Relaxed surfaces of Au2Rb2Pd (Cmce)

Miller indices refer to the conventional cell with roughly a = 5.6 Å, b = 11.7 Å, c = 8.8 Å. A slab's termination, or an adsorbate's site, needn't be the most stable one. Unless it was free, the lattice is the bulk crystal's, which may come from another functional.

A (010) slab (8 Au, 4 Pd and 8 Rb atoms), relaxed in RPBE:
20
Lattice="5.6864 0 0 0 9.0643 0 0 0 26.0473" pbc="T T F"
Rb 2.843 5.081 7.92
Rb 0 8.515 7.92
Au 1.422 2.266 9.265
Au 4.265 2.266 9.265
Pd 2.843 0 10.009
Pd 0 4.532 10.009
Au 1.422 6.798 10.709
Au 4.265 6.798 10.709
Rb 0 0.786 12.039
Rb 2.843 3.746 12.039
Rb 0 5.318 14.008
Rb 2.843 8.278 14.008
Au 1.422 2.266 15.338
Au 4.265 2.266 15.338
Pd 0 0 16.038
Pd 2.843 4.532 16.038
Au 1.422 6.798 16.782
Au 4.265 6.798 16.782
Rb 2.843 0.549 18.127
Rb 0 3.983 18.127

A (010) slab with H added as an adsorbate (16 Au, 1 H, 8 Pd and 16 Rb atoms), relaxed in RPBE with the first 20 atoms held:
41
Lattice="5.6864 9.0643 0 -5.6864 9.0643 0 0 0 26.0473" pbc="T T F"
Rb -2.843 5.081 6.67
Rb 2.843 5.081 6.67
Rb 0 8.515 6.67
Rb 0 17.58 6.67
Au -1.422 2.266 8.015
Au 1.422 2.266 8.015
Au -1.422 11.33 8.015
Au 1.422 11.33 8.015
Pd 0 4.532 8.759
Pd -2.843 9.064 8.759
Pd 2.843 9.064 8.759
Pd 0 13.597 8.759
Au -4.265 6.798 9.459
Au -1.422 6.798 9.459
Au 1.422 6.798 9.459
Au 4.265 6.798 9.459
Rb 0 0.786 10.789
Rb 0 9.851 10.789
Rb -2.843 12.81 10.789
Rb 2.843 12.81 10.789
Rb -0.002 5.336 12.795
Rb -2.843 8.267 12.824
Rb 2.843 8.303 12.752
Rb 0.002 14.401 12.795
Au -1.419 2.289 14.07
Au 1.423 2.275 14.059
Au -1.423 11.339 14.059
Au 1.419 11.353 14.07
Pd 2.843 4.551 14.757
Pd -5.674 9.072 14.775
Pd -0.012 9.072 14.775
Pd 2.843 13.551 15.017
Au 1.455 6.834 15.54
Au 4.231 6.834 15.54
Au -1.331 6.839 15.656
Au 1.331 15.903 15.656
H -2.843 5.743 16.23
Rb 0.098 3.968 16.901
Rb -2.843 9.661 16.888
Rb 2.843 9.688 16.862
Rb -0.098 13.033 16.901

A (010) slab with H added as an adsorbate (16 Au, 1 H, 8 Pd and 16 Rb atoms), relaxed in RPBE with the first 20 atoms held:
41
Lattice="5.6864 9.0643 0 -5.6864 9.0643 0 0 0 26.0473" pbc="T T F"
Rb -2.843 5.081 6.67
Rb 2.843 5.081 6.67
Rb 0 8.515 6.67
Rb 0 17.58 6.67
Au -1.422 2.266 8.015
Au 1.422 2.266 8.015
Au -1.422 11.33 8.015
Au 1.422 11.33 8.015
Pd 0 4.532 8.759
Pd -2.843 9.064 8.759
Pd 2.843 9.064 8.759
Pd 0 13.597 8.759
Au -4.265 6.798 9.459
Au -1.422 6.798 9.459
Au 1.422 6.798 9.459
Au 4.265 6.798 9.459
Rb 0 0.786 10.789
Rb 0 9.851 10.789
Rb -2.843 12.81 10.789
Rb 2.843 12.81 10.789
Rb 0 14.318 12.749
Rb 0 5.333 12.758
Rb -2.872 8.286 12.79
Rb 2.872 8.286 12.79
Au -1.402 2.265 14.07
Au 1.402 2.265 14.07
Au -1.434 11.292 14.142
Au 1.434 11.292 14.142
Pd 0 9.029 14.776
Pd -2.82 13.599 14.76
Pd 2.82 13.599 14.76
Pd 0 0.207 15.439
Au -1.431 6.783 15.537
Au 1.431 6.783 15.537
Au -1.405 15.881 15.508
Au 1.405 15.881 15.508
Rb 0 3.879 16.878
Rb 0 13.097 16.86
H 0 0.841 16.999
Rb -2.757 9.576 17.027
Rb 2.757 9.576 17.027

A (010) slab with CO added as an adsorbate (16 Au, 1 C, 1 O, 8 Pd and 16 Rb atoms), relaxed in RPBE with the first 20 atoms held:
42
Lattice="5.6864 9.0643 0 -5.6864 9.0643 0 0 0 26.0473" pbc="T T F"
Rb -2.843 5.081 6.67
Rb 2.843 5.081 6.67
Rb 0 8.515 6.67
Rb 0 17.58 6.67
Au -1.422 2.266 8.015
Au 1.422 2.266 8.015
Au -1.422 11.33 8.015
Au 1.422 11.33 8.015
Pd 0 4.532 8.759
Pd -2.843 9.064 8.759
Pd 2.843 9.064 8.759
Pd 0 13.597 8.759
Au -4.265 6.798 9.459
Au -1.422 6.798 9.459
Au 1.422 6.798 9.459
Au 4.265 6.798 9.459
Rb 0 0.786 10.789
Rb 0 9.851 10.789
Rb -2.843 12.81 10.789
Rb 2.843 12.81 10.789
Rb 0 5.232 12.725
Rb -2.864 8.27 12.753
Rb 2.864 8.27 12.753
Rb 0 14.319 12.767
Au -1.427 11.283 14.104
Au 1.427 11.283 14.104
Au -4.282 11.253 14.195
Au 4.282 11.253 14.195
Pd 0 8.993 14.681
Pd -2.82 13.572 14.754
Pd 2.82 13.572 14.754
Au -1.414 6.735 15.448
Au 1.414 6.735 15.448
Au -4.259 6.844 15.495
Au 4.259 6.844 15.495
Pd 0 0.205 15.871
Rb 0 3.936 16.939
Rb 0 13.173 16.876
Rb -2.453 9.535 17.041
Rb 2.453 9.535 17.041
C 0 0.543 17.727
O 0 0.302 18.891

A (010) slab with CO added as an adsorbate (16 Au, 1 C, 1 O, 8 Pd and 16 Rb atoms), relaxed in RPBE with the first 20 atoms held:
42
Lattice="5.6864 9.0643 0 -5.6864 9.0643 0 0 0 26.0473" pbc="T T F"
Rb -2.843 5.081 6.67
Rb 2.843 5.081 6.67
Rb 0 8.515 6.67
Rb 0 17.58 6.67
Au -1.422 2.266 8.015
Au 1.422 2.266 8.015
Au -1.422 11.33 8.015
Au 1.422 11.33 8.015
Pd 0 4.532 8.759
Pd -2.843 9.064 8.759
Pd 2.843 9.064 8.759
Pd 0 13.597 8.759
Au -4.265 6.798 9.459
Au -1.422 6.798 9.459
Au 1.422 6.798 9.459
Au 4.265 6.798 9.459
Rb 0 0.786 10.789
Rb 0 9.851 10.789
Rb -2.843 12.81 10.789
Rb 2.843 12.81 10.789
Rb -0.007 5.216 12.71
Rb 2.873 8.239 12.743
Rb -2.874 8.253 12.74
Rb 0 14.295 12.753
Au -1.429 11.253 14.085
Au 1.422 11.254 14.077
Au -4.285 11.216 14.231
Au 4.266 11.256 14.178
Pd -0.002 8.959 14.639
Pd -2.834 13.529 14.729
Pd 2.798 13.557 14.73
Au -1.424 6.714 15.425
Au 1.406 6.702 15.418
Au -4.264 6.817 15.497
Au -1.429 15.808 15.508
Pd -0.031 0.164 15.713
Rb -0.014 3.951 16.943
Rb 0.021 13.094 16.852
Rb -2.47 9.495 17.014
Rb 2.46 9.471 17.007
C -0.091 0.674 17.552
O -5.058 10.031 18.468

A (010) slab (16 Au, 8 Pd and 16 Rb atoms), relaxed in RPBE with the first 20 atoms held:
40
Lattice="5.6864 9.0643 0 -5.6864 9.0643 0 0 0 26.0473" pbc="T T F"
Rb -2.843 5.081 6.67
Rb 2.843 5.081 6.67
Rb 0 8.515 6.67
Rb 0 17.58 6.67
Au -1.422 2.266 8.015
Au 1.422 2.266 8.015
Au -1.422 11.33 8.015
Au 1.422 11.33 8.015
Pd 0 4.532 8.759
Pd -2.843 9.064 8.759
Pd 2.843 9.064 8.759
Pd 0 13.597 8.759
Au -4.265 6.798 9.459
Au -1.422 6.798 9.459
Au 1.422 6.798 9.459
Au 4.265 6.798 9.459
Rb 0 0.786 10.789
Rb 0 9.851 10.789
Rb -2.843 12.81 10.789
Rb 2.843 12.81 10.789
Rb -0.001 5.309 12.766
Rb -2.854 8.271 12.775
Rb 2.85 8.271 12.774
Rb -0.001 14.369 12.782
Au -4.268 11.317 14.115
Au -1.423 11.316 14.115
Au 1.419 11.316 14.116
Au 4.264 11.317 14.114
Pd -0.002 9.047 14.801
Pd -2.844 13.584 14.798
Pd 2.839 13.584 14.798
Pd 0 18.105 14.789
Au -1.423 6.781 15.537
Au 1.419 6.781 15.538
Au -1.422 15.844 15.546
Au 1.419 15.844 15.547
Rb -0.002 3.964 16.906
Rb -2.843 9.586 16.914
Rb 2.84 9.586 16.913
Rb -0.003 13.04 16.919
